Relaxed structures from a DFT study of an O vacancy near the interface of amorphous Al2O3 on amorphous InGaZnO4

They can include metastable forms and reference structures, such as a clean host or a free molecule. Learned potentials proposed many of the starting structures, and made any amorphous part.

A periodic cell (Al52Ga20In20O157Zn20, charge +2), relaxed in r2SCAN:
269
Lattice="11 0 0 0 11 0 0 0 25.6374" pbc="T T T"
O 7.578 9.364 0.216
O 0.235 9.916 0.276
O 5.567 7.173 0.352
Ga 8.287 3.557 0.47
In 2.59 3.986 0.538
Zn 3.491 0.564 0.727
Zn 6.651 10.857 0.889
Ga 5.713 5.373 1.022
O 1.409 7.659 1.039
O 8.981 5.207 1.102
In 10.958 6.092 1.135
In 3.572 7.583 1.06
In 9.396 9.039 1.164
O 6.021 3.207 1.257
O 3.861 5.426 1.275
O 3.07 2.239 1.641
O 3.321 9.822 1.614
O 0.393 0.913 1.808
O 9.044 2.526 1.786
Zn 10.952 2.848 1.754
Zn 1.452 9.672 1.864
O 0.949 4.447 2.134
O 5.632 0.268 2.406
O 9.683 7.435 2.534
Ga 5.831 2.073 2.636
O 8.762 10.491 2.592
O 6.407 5.626 2.799
Zn 8.456 5.733 2.958
O 4.371 7.718 3.053
Ga 10.346 0.26 3.174
Ga 2.854 2.013 3.458
O 0.385 9.657 3.497
O 1.137 6.688 3.638
In 4.267 9.873 3.552
Zn 8.849 2.788 3.689
O 7.148 1.967 3.906
O 4.603 2.672 3.897
Zn 5.044 4.689 3.966
Ga 1.361 4.849 3.957
Ga 10.778 7.883 3.98
O 2.868 0.343 4.167
O 1.571 2.976 4.293
O 9.348 4.522 4.271
Zn 2.959 7.08 4.268
In 6.09 7.342 4.332
In 7.482 10.885 4.391
O 3.235 5.139 4.53
O 6.061 9.404 4.494
O 10.078 1.385 4.594
Zn 1.583 10.115 5.042
O 7.968 6.905 5.051
O 2.997 8.802 5.126
Ga 5.74 2.399 5.545
O 6.22 4.205 5.494
Zn 0.132 2.867 5.669
O 8.854 10.074 5.728
O 10.711 8.05 5.763
O 0.865 4.876 5.868
In 8.305 4.993 5.991
O 6.649 0.918 6.102
O 5.05 6.782 6.103
In 2.797 4.043 6.38
O 4.136 2.318 6.566
In 8.756 8.207 6.719
In 9.864 0.49 6.837
Zn 0.334 6.485 6.767
O 0.917 10.697 6.765
In 3.928 8.275 6.96
Zn 2.761 0.882 7.078
O 9.725 2.614 7.086
O 1.502 2.509 7.164
Zn 5.656 5.378 7.378
O 9.45 6.232 7.412
O 4.188 10.361 7.351
O 1.818 7.613 7.609
O 7.417 4.425 7.8
O 7.024 8.775 7.825
In 6.398 10.806 7.809
Ga 0.867 9.21 7.898
O 3.997 4.498 8.031
O 8.43 0.394 8.42
Ga 4.369 2.696 8.538
O 10.153 8.894 8.499
In 8.051 2.558 8.55
O 6.035 1.889 8.667
In 0.237 3.075 8.777
Zn 8.511 5.529 9.041
O 3.308 1.153 9.082
O 4.216 8.285 9.08
O 5.946 6.077 9.278
Ga 3.866 10.177 9.259
O 10.904 1.066 9.36
O 1.957 9.724 9.364
Zn 2.263 7.552 9.591
O 9.445 3.849 9.656
In 6.32 8.118 9.677
O 5.652 10.401 9.926
Zn 1.612 0.536 9.988
O 1.656 3.934 10.007
Ga 9.986 7.939 10.109
O 8.319 7.081 10.239
Ga 4.693 5.258 10.322
In 9.354 0.193 10.43
O 4.507 3.393 10.391
O 0.483 6.949 10.41
Zn 5.989 1.399 10.58
O 7.928 1.73 10.677
O 3.196 6.356 10.775
Ga 2.836 3.028 11.179
O 9.73 9.363 11.315
O 2.125 1.407 11.597
In 1.189 5.348 11.621
In 9.158 3.048 11.697
O 3.437 9.311 11.768
O 5.422 5.883 12.019
Zn 7.507 6.352 11.979
Ga 4.239 7.467 11.965
O 5.944 8.416 11.985
O 5.168 1.207 12.277
O 10.992 3.63 12.297
Zn 5.082 10.293 12.265
O 10.057 1.002 12.478
O 8.118 4.64 12.474
O 2.78 4.192 12.585
Ga 0.864 1.277 12.892
Ga 9.811 8.941 13.128
Ga 2.305 9.104 13.234
O 8.335 7.746 13.293
Zn 4.345 4.846 13.408
O 0.558 8.287 13.411
O 3.243 7.349 13.488
O 0.519 5.628 13.645
Ga 5.944 2.007 13.686
O 1.528 10.762 13.747
O 7.805 2.19 13.771
Ga 6.71 8.439 13.796
O 5.866 3.813 14.039
Al 0.053 3.991 14.089
Al 7.728 4.068 14.09
O 6.29 10.194 14.052
O 0.753 2.344 14.357
Al 0.653 7.006 14.647
O 9.524 9.983 14.62
In 9.332 1.094 14.754
O 9.415 3.807 14.868
O 7.454 5.577 15.083
O 3.11 9.259 15.065
O 5.723 7.605 15.236
O 4.111 5.695 15.326
Al 3.63 7.52 15.293
O 5.332 1.44 15.381
Al 1.921 10.492 15.462
O 1.978 6.776 15.746
O 10.245 7.291 15.659
Al 6.207 10.925 15.652
O 3.055 3.379 15.773
Al 5.801 5.706 15.825
O 0.681 4.247 15.995
Al 8.68 6.52 15.995
Al 1.392 2.501 16.052
Al 2.457 5.041 16.058
Al 9.841 9.03 16.143
O 7.833 0.343 16.23
O 2.241 0.978 16.269
O 8.172 8.248 16.332
O 0.531 9.711 16.287
Al 4.602 2.776 16.361
O 10.516 1.878 16.55
Al 9.803 3.589 16.666
O 5.724 4.117 16.778
O 5.564 9.76 16.804
Al 6.512 8.204 16.921
O 8.96 5.197 17.197
O 8.065 2.868 17.267
O 3.961 7.67 17.292
O 6.623 6.377 17.404
Al 7.264 4.399 17.604
Al 7.88 1.2 17.764
O 2.517 5.195 17.849
Al 4.211 9.313 17.824
O 2.799 10.228 17.784
O 4.294 1.969 17.898
O 1.557 2.582 18.034
Al 1.066 9.636 17.968
Al 2.655 1.079 18.092
Al 2.73 6.87 18.316
O 10.141 9.138 18.345
O 10.361 3.561 18.48
O 1.387 7.996 18.481
Al 10.873 1.792 18.558
O 6.472 0.583 18.691
Al 1.186 4.285 18.686
O 6.739 8.498 18.713
O 0.848 0.195 18.794
O 9.291 0.852 18.759
O 0.188 5.791 18.951
Al 9.489 5.091 19.132
Al 7.218 6.797 19.15
Al 10.707 7.511 19.116
O 7.502 4.782 19.334
O 8.973 6.877 19.29
Al 5.097 1.577 19.437
O 4.562 9.355 19.638
Al 9.481 10.304 19.568
Al 6.378 9.972 19.749
O 3.342 0.969 19.891
O 3.45 6.726 19.96
O 0.427 1.906 20.387
O 1.897 4.171 20.408
O 5.995 6.41 20.421
O 5.974 2.86 20.459
O 7.992 10.165 20.461
Al 0.967 0.202 20.653
Al 6.284 4.671 20.837
O 0.085 7.704 20.846
Al 4.836 7.755 20.76
Al 3.767 10.532 20.843
O 5.54 0.37 20.935
O 9.849 4.742 20.865
O 2.126 9.778 20.87
O 10.449 10.357 21.005
Al 2.928 5.455 21.093
Al 1.194 2.953 21.511
O 6.163 8.814 21.468
Al 10.888 6.068 21.568
Al 6.618 1.699 21.704
Al 1.639 8.172 21.713
O 4.393 4.658 21.819
O 1.656 6.267 22.033
O 3.608 8.114 22.083
Al 7.592 9.595 22.071
O 8.333 2.172 22.209
Al 9.152 3.819 22.213
O 7.417 4.662 22.253
O 0.995 0.458 22.48
O 2.641 2.484 22.566
O 10.99 3.491 22.682
Al 10.61 10.24 22.795
O 9.043 9.131 22.935
O 3.793 10.775 22.913
O 7.144 0.12 23.029
Al 4.154 3.325 22.961
O 9.839 6.193 22.953
O 5.503 2.093 23.089
O 0.73 8.839 23.244
Al 2.38 0.892 23.352
Al 3.865 8.975 23.558
Al 5.451 0.174 23.711
Al 8.454 1.236 23.764
Al 9.35 7.609 23.751
Al 7.723 5.317 23.875
O 9.95 0.389 24.129
O 7.651 7.088 24.14
O 9.087 4.11 24.211
O 5.485 9.33 24.16
Al 10.901 3.907 24.378
O 4.142 3.451 24.718
O 2.82 8.444 24.794
O 2.045 0.676 25.014
Al 6.563 8.187 25.031
Al 1.001 8.458 25.032
O 7.56 2.03 25.062
O 6.651 4.591 25.105
O 1.012 5.029 25.132
Al 5.784 2.694 25.151
O 5.242 0.851 25.339
O 10.245 7.688 25.264
O 0.098 2.515 25.399
Al 0.304 0.739 25.56

A periodic cell (Al52Ga20In20O157Zn20), relaxed in r2SCAN:
269
Lattice="11 0 0 0 11 0 0 0 25.6374" pbc="T T T"
O 7.59 9.502 0.242
O 0.299 9.91 0.224
Ga 8.264 3.778 0.305
In 2.554 3.949 0.505
O 5.696 7.179 0.648
Zn 6.942 0.275 0.665
Zn 3.56 0.543 0.682
Ga 5.688 5.29 1.086
O 8.933 5.349 1.094
In 3.573 7.503 1.094
O 1.393 7.718 1.127
In 9.436 9.099 1.055
O 5.863 3.226 1.173
In 10.93 6.144 1.173
O 3.834 5.374 1.331
O 3.082 2.204 1.64
O 9.063 2.682 1.597
Zn 10.965 2.89 1.627
O 3.351 9.802 1.579
O 0.397 0.968 1.733
Zn 1.473 9.645 1.834
O 0.91 4.467 2.184
O 5.825 0.286 2.337
O 9.652 7.543 2.537
O 8.814 10.593 2.481
Ga 5.811 2.115 2.576
O 6.386 5.553 2.873
Zn 8.439 5.814 2.966
Ga 10.384 0.3 3.102
O 4.3 7.695 3.095
Ga 2.847 2.023 3.437
Zn 8.857 2.875 3.505
O 0.417 9.724 3.497
In 4.284 9.876 3.477
O 1.062 6.716 3.704
O 7.17 2.077 3.826
O 4.601 2.675 3.889
Zn 4.986 4.688 3.984
Ga 1.335 4.87 3.972
Ga 10.743 7.979 3.976
O 2.909 0.349 4.135
In 7.392 10.914 4.136
O 9.347 4.549 4.261
Zn 2.879 7.116 4.286
In 6.034 7.317 4.303
O 1.637 3.002 4.366
O 6.038 9.383 4.447
O 10.111 1.467 4.496
O 3.203 5.184 4.568
O 7.93 6.889 5.009
Zn 1.616 10.187 5.04
O 2.969 8.832 5.136
Ga 5.706 2.41 5.511
O 6.169 4.218 5.538
O 8.771 10.062 5.499
Zn 0.114 2.952 5.661
O 10.655 8.117 5.776
O 6.577 0.879 5.942
O 0.84 4.903 5.894
In 8.274 4.98 5.971
O 5.053 6.819 6.13
In 2.782 4.037 6.38
In 9.77 0.546 6.509
O 4.128 2.317 6.587
In 8.669 8.235 6.607
Zn 0.282 6.526 6.742
O 0.83 10.743 6.729
In 3.874 8.286 6.948
O 9.705 2.633 7.029
Zn 2.722 0.923 7.111
O 1.478 2.521 7.178
O 4.133 10.39 7.319
Zn 5.639 5.384 7.376
O 9.4 6.292 7.395
O 1.738 7.671 7.612
In 6.342 10.816 7.675
O 7.417 4.431 7.803
O 7.024 8.803 7.799
Ga 0.804 9.283 7.892
O 3.983 4.503 8.028
O 8.421 0.41 8.159
In 8.07 2.553 8.519
O 6.058 1.876 8.643
Ga 4.392 2.709 8.554
O 10.103 9.031 8.605
In 0.233 3.046 8.801
Zn 8.528 5.512 9.034
O 3.311 1.165 9.119
O 4.182 8.317 9.058
Ga 3.859 10.212 9.228
O 5.915 6.105 9.267
O 1.937 9.755 9.346
O 10.932 1.102 9.513
Zn 2.24 7.589 9.582
O 9.429 3.807 9.65
In 6.296 8.139 9.659
O 5.682 10.387 9.816
O 1.683 3.89 10.008
In 9.337 10.937 10.018
Zn 1.627 0.511 10.109
Ga 9.977 7.896 10.124
O 8.306 7.065 10.226
Ga 4.683 5.277 10.336
O 4.529 3.411 10.38
O 0.475 6.912 10.374
Zn 6.089 1.269 10.553
O 8.042 1.519 10.588
O 3.191 6.398 10.763
Ga 2.873 2.997 11.19
O 9.752 9.361 11.293
In 1.198 5.316 11.6
O 2.169 1.389 11.692
In 9.181 2.851 11.726
O 3.386 9.357 11.81
O 5.43 5.921 12.012
Zn 7.522 6.278 11.969
Ga 4.221 7.502 11.965
O 5.896 8.476 11.956
O 5.206 1.217 12.235
O 10.952 3.67 12.262
O 8.113 4.535 12.393
Zn 5.007 10.319 12.377
O 2.835 4.224 12.533
O 10.108 1.05 12.734
Ga 0.927 1.26 13.028
Ga 9.797 8.937 13.096
O 8.304 7.746 13.211
Ga 2.291 9.118 13.308
Zn 4.35 4.888 13.427
O 0.547 8.274 13.405
O 3.259 7.356 13.501
O 0.596 5.607 13.643
Ga 5.927 2.03 13.679
O 7.782 2.178 13.751
Ga 6.693 8.435 13.764
O 1.528 10.747 13.897
O 5.869 3.834 14.017
Al 0.061 3.99 14.055
Al 7.748 4.058 14.053
O 6.253 10.19 14.059
O 0.982 2.501 14.335
Al 0.655 6.985 14.64
O 9.489 9.934 14.588
In 9.312 1.068 14.772
O 9.435 3.8 14.838
O 7.47 5.581 15.032
O 3.122 9.239 15.095
O 5.74 7.61 15.218
O 4.13 5.699 15.338
Al 3.652 7.513 15.317
O 5.32 1.449 15.37
O 10.213 7.239 15.604
Al 1.95 10.441 15.635
O 1.981 6.782 15.741
Al 6.189 10.93 15.664
O 3.074 3.402 15.827
Al 5.832 5.693 15.822
Al 8.651 6.489 16.043
Al 1.407 2.518 16.079
O 0.667 4.264 16.083
Al 2.453 5.051 16.076
Al 9.834 8.977 16.057
O 7.832 0.309 16.216
O 2.25 0.996 16.308
Al 4.602 2.764 16.403
O 8.192 8.245 16.352
O 0.472 9.671 16.365
O 10.532 1.87 16.466
Al 9.824 3.572 16.665
O 5.751 4.104 16.774
O 5.535 9.755 16.794
Al 6.519 8.223 16.928
O 8.079 2.808 17.239
O 8.933 5.145 17.193
O 3.965 7.667 17.29
O 6.654 6.395 17.364
Al 7.286 4.323 17.624
O 2.735 10.164 17.704
Al 7.91 1.15 17.77
O 2.519 5.211 17.849
Al 4.196 9.312 17.849
O 4.3 1.938 17.92
Al 2.639 1.054 18.14
O 1.539 2.576 18.063
Al 0.985 9.584 18.076
Al 2.729 6.878 18.321
O 10.32 3.511 18.506
O 6.493 0.545 18.647
Al 1.159 4.304 18.641
O 1.369 7.948 18.553
O 10.186 9.095 18.559
Al 10.891 1.787 18.658
O 6.755 8.511 18.709
O 0.876 0.197 18.845
O 9.329 0.811 18.76
O 0.123 5.742 18.919
Al 7.209 6.794 19.14
Al 9.457 5.043 19.23
O 7.469 4.742 19.336
O 8.945 6.835 19.338
Al 10.7 7.441 19.287
Al 5.124 1.532 19.462
O 4.557 9.352 19.639
Al 9.488 10.3 19.664
Al 6.393 9.976 19.791
O 3.336 0.906 19.884
O 3.443 6.747 19.936
O 1.897 4.231 20.34
O 5.937 6.395 20.325
O 0.451 1.905 20.46
O 5.956 2.828 20.467
O 8 10.188 20.523
Al 0.992 0.183 20.73
Al 4.84 7.77 20.732
Al 6.153 4.643 20.792
O 5.567 0.369 20.871
O 2.115 9.745 20.888
Al 3.783 10.512 20.94
O 9.745 4.712 20.967
O 0.118 7.483 21.015
Al 2.935 5.488 21.057
O 10.462 10.348 21.09
Al 1.299 3 21.48
O 6.206 8.784 21.451
O 4.371 4.637 21.701
Al 6.581 1.669 21.834
Al 0.043 5.784 21.821
Al 1.696 8.153 21.805
O 3.655 8.117 22.064
Al 7.592 9.618 22.146
O 1.811 6.263 22.169
O 8.232 2.374 22.265
O 7.131 4.917 22.326
Al 8.816 4.26 22.426
O 1.004 0.456 22.546
O 2.696 2.44 22.488
O 0.456 3.986 22.643
O 3.877 10.92 22.756
Al 4.125 3.369 22.921
Al 10.616 10.228 22.882
O 6.967 0.097 23.01
O 9.062 9.074 23.003
O 5.592 2.412 23.131
O 9.768 5.942 23.099
Al 2.479 0.841 23.308
O 0.793 8.851 23.289
Al 6.388 5.866 23.697
Al 4.266 7.721 23.666
Al 9.254 7.456 23.784
Al 5.34 10.794 23.756
Al 8.712 1.751 23.872
O 9.995 0.542 24.187
O 9.305 3.565 24.211
O 7.553 7.173 24.209
Al 0.094 3.945 24.33
O 5.364 9.094 24.272
O 4.037 3.494 24.686
O 2.874 7.918 24.747
O 2.158 0.543 24.972
Al 5.705 2.665 25.011
Al 1.079 8.358 25.007
O 6.622 4.642 25.07
O 5.195 0.814 25.223
O 7.495 1.975 25.169
O 0.979 5.159 25.224
O 10.268 7.66 25.233
Al 6.577 8.242 25.242
O 0.582 2.583 25.34
Al 0.447 0.746 25.498

A periodic cell (Al52Ga20In20O157Zn20, charge +2), relaxed in r2SCAN:
269
Lattice="11 0 0 0 11 0 0 0 25.6374" pbc="T T T"
O 0.142 9.922 0.252
O 7.366 9.088 0.424
Ga 8.885 3.096 0.545
In 2.631 3.977 0.52
Zn 3.419 0.598 0.644
Zn 6.436 10.673 0.849
O 1.359 7.588 0.976
In 3.473 7.58 1.049
O 9.095 4.87 1.116
Ga 5.685 5.002 1.063
In 10.946 6.023 1.05
O 5.878 3.098 1.244
In 9.318 8.95 1.179
O 3.912 5.437 1.274
O 3.257 9.871 1.628
O 3.025 2.221 1.68
O 0.485 0.837 1.778
Zn 1.382 9.895 1.85
O 9.341 2.245 2.139
O 1.054 4.512 2.085
Zn 0.261 2.767 2.157
O 5.591 0.19 2.449
O 9.644 7.298 2.506
Ga 5.758 1.991 2.639
O 8.669 10.425 2.555
O 6.43 5.591 2.71
Zn 8.466 5.589 2.877
Ga 10.177 0.369 3.048
O 4.399 7.718 2.978
O 0.263 9.665 3.436
Ga 2.834 1.998 3.503
O 1.167 6.71 3.641
In 4.187 9.874 3.571
O 7.101 1.923 3.876
O 4.574 2.657 3.915
Zn 8.791 2.762 3.916
Ga 1.38 4.878 3.937
Ga 10.759 7.867 3.914
Zn 5.066 4.676 3.979
O 1.346 2.928 4.065
Zn 2.998 7.058 4.241
O 2.818 0.362 4.279
O 9.348 4.519 4.295
In 6.085 7.348 4.327
In 7.413 10.831 4.38
O 3.237 5.082 4.509
O 10.057 1.303 4.65
O 5.959 9.391 4.571
Zn 1.453 10.062 4.994
O 7.921 6.914 5.096
O 2.944 8.789 5.078
O 6.26 4.194 5.454
Ga 5.736 2.402 5.555
Zn 0.148 2.872 5.672
O 10.682 8.041 5.703
O 8.768 10.049 5.74
O 0.905 4.879 5.839
In 8.311 5.022 6.01
O 6.656 0.93 6.098
O 4.981 6.753 6.063
In 2.823 4.126 6.458
O 4.143 2.375 6.575
Zn 0.346 6.512 6.727
In 8.759 8.202 6.733
O 0.895 10.694 6.745
In 9.841 0.483 6.776
In 3.912 8.304 6.92
Zn 2.776 0.892 7.011
O 1.525 2.536 7.116
O 9.736 2.631 7.073
O 4.188 10.38 7.303
Zn 5.673 5.439 7.414
O 9.481 6.228 7.411
O 1.813 7.636 7.586
O 7.411 4.447 7.806
O 7.022 8.761 7.833
In 6.431 10.799 7.796
Ga 0.869 9.239 7.912
O 4.034 4.53 8.074
O 8.457 0.407 8.402
In 8.065 2.567 8.55
O 10.157 8.893 8.495
Ga 4.39 2.7 8.557
O 6.054 1.894 8.665
In 0.249 3.072 8.77
O 3.313 1.162 9.045
O 4.216 8.302 9.035
Zn 8.535 5.535 9.054
Ga 3.877 10.198 9.213
O 5.958 6.105 9.297
O 10.938 1.077 9.363
O 1.971 9.74 9.36
O 9.456 3.85 9.65
Zn 2.285 7.568 9.578
In 6.316 8.146 9.697
O 5.661 10.407 9.881
Zn 1.643 0.55 10
O 1.669 3.946 9.989
Ga 10 7.947 10.116
O 8.337 7.088 10.239
Ga 4.708 5.27 10.339
In 9.388 0.204 10.424
O 4.52 3.402 10.397
O 0.505 6.963 10.399
Zn 6.02 1.366 10.578
O 7.951 1.728 10.666
O 3.216 6.378 10.768
Ga 2.844 3.051 11.181
O 9.754 9.375 11.315
O 2.151 1.425 11.603
In 1.196 5.37 11.624
In 9.171 3.046 11.707
O 3.439 9.322 11.776
O 5.437 5.901 12.027
Zn 7.524 6.365 11.985
Ga 4.249 7.481 11.975
O 5.947 8.443 11.981
O 5.19 1.213 12.271
O 0.004 3.655 12.292
Zn 5.052 10.307 12.328
O 10.081 1.018 12.467
O 8.135 4.649 12.466
O 2.795 4.225 12.575
Ga 0.884 1.287 12.899
Ga 9.823 8.961 13.135
Ga 2.307 9.107 13.242
O 8.342 7.77 13.279
Zn 4.354 4.868 13.424
O 0.564 8.294 13.416
O 3.252 7.35 13.491
Ga 5.961 2.022 13.682
O 0.53 5.645 13.652
O 1.544 10.775 13.75
O 7.825 2.203 13.757
Ga 6.723 8.457 13.802
O 5.883 3.827 14.027
Al 0.066 4.007 14.091
Al 7.744 4.087 14.087
O 6.285 10.209 14.059
O 0.783 2.371 14.35
O 9.533 10 14.626
Al 0.657 7.019 14.662
In 9.339 1.108 14.769
O 9.427 3.814 14.868
O 3.128 9.272 15.05
O 7.469 5.6 15.07
O 5.73 7.623 15.231
O 4.129 5.711 15.332
Al 3.647 7.538 15.3
O 5.341 1.46 15.373
Al 1.948 10.507 15.468
O 1.994 6.793 15.748
O 10.248 7.305 15.67
Al 6.206 10.943 15.662
O 3.07 3.4 15.771
Al 5.821 5.723 15.829
O 0.694 4.263 16.006
Al 8.679 6.539 16.012
Al 1.408 2.516 16.054
Al 2.473 5.06 16.064
O 7.836 0.359 16.228
Al 9.852 9.047 16.162
O 2.261 0.998 16.267
O 8.172 8.273 16.321
O 0.549 9.727 16.274
Al 4.613 2.791 16.364
O 10.531 1.889 16.54
Al 9.813 3.596 16.673
O 5.742 4.132 16.773
O 5.56 9.777 16.807
Al 6.514 8.227 16.92
O 8.965 5.202 17.195
O 8.077 2.874 17.269
O 3.982 7.69 17.305
O 6.645 6.398 17.394
Al 7.276 4.404 17.612
Al 7.89 1.207 17.769
O 2.818 10.237 17.761
O 4.308 1.984 17.897
O 2.543 5.212 17.853
Al 4.232 9.329 17.869
O 1.569 2.591 18.036
Al 1.089 9.647 17.953
Al 2.676 1.086 18.1
Al 2.745 6.89 18.323
O 10.146 9.146 18.316
O 10.368 3.564 18.486
O 1.399 8.01 18.455
Al 10.894 1.796 18.572
O 6.48 0.589 18.682
O 9.311 0.854 18.748
Al 1.189 4.307 18.665
O 6.74 8.521 18.705
O 0.871 0.188 18.801
O 0.186 5.808 18.891
Al 9.498 5.115 19.128
Al 10.73 7.524 19.108
Al 7.225 6.822 19.152
O 7.513 4.803 19.334
O 8.983 6.904 19.29
Al 5.109 1.582 19.438
Al 9.49 10.304 19.556
O 4.564 9.387 19.682
Al 6.388 9.983 19.765
O 3.367 0.968 19.889
O 3.435 6.771 19.979
O 0.45 1.888 20.386
O 5.966 2.887 20.445
O 1.871 4.222 20.399
O 5.977 6.424 20.394
O 8.011 10.19 20.462
Al 0.988 0.174 20.666
Al 6.261 4.693 20.825
O 0.165 7.695 20.825
Al 4.837 7.778 20.786
O 5.593 0.408 20.942
O 9.877 4.784 20.86
O 2.172 9.76 20.922
Al 3.79 10.59 20.947
O 10.463 10.32 20.991
Al 2.941 5.477 21.1
O 6.203 8.813 21.431
Al 1.187 2.98 21.485
Al 10.958 6.081 21.563
Al 6.631 1.752 21.702
O 4.396 4.671 21.82
Al 1.694 8.182 21.78
O 1.704 6.271 22.084
Al 7.581 9.636 22.074
O 8.341 2.218 22.188
Al 9.134 3.882 22.198
O 7.392 4.696 22.227
O 3.69 8.024 22.207
O 0.978 0.429 22.489
O 2.61 2.543 22.541
O 10.966 3.441 22.666
O 3.803 0.013 22.808
Al 10.595 10.21 22.78
O 7.15 0.18 23.017
Al 4.139 3.34 22.966
O 9.99 6.19 22.981
O 8.989 9.102 22.966
O 5.587 2.21 23.13
Al 2.366 0.933 23.324
O 0.647 8.791 23.253
Al 5.393 0.151 23.629
Al 8.458 1.265 23.722
Al 9.349 7.556 23.733
Al 7.592 5.212 23.917
Al 4.11 8.338 23.873
O 5.574 9.389 24.007
O 9.925 0.375 24.092
O 9.034 4.145 24.118
O 7.662 6.987 24.168
Al 10.827 3.915 24.323
O 4.073 3.348 24.731
O 2.725 8.636 24.823
Al 6.513 8.125 24.887
O 1.923 0.901 25
O 6.411 4.557 25.02
Al 0.943 8.491 25.036
O 7.677 2.019 25.148
Al 5.829 2.675 25.09
O 1.025 4.9 25.097
O 4.997 7.282 25.135
O 5.255 0.81 25.303
O 10.168 7.657 25.296
Al 0.195 0.759 25.518
O 10.637 2.534 25.467
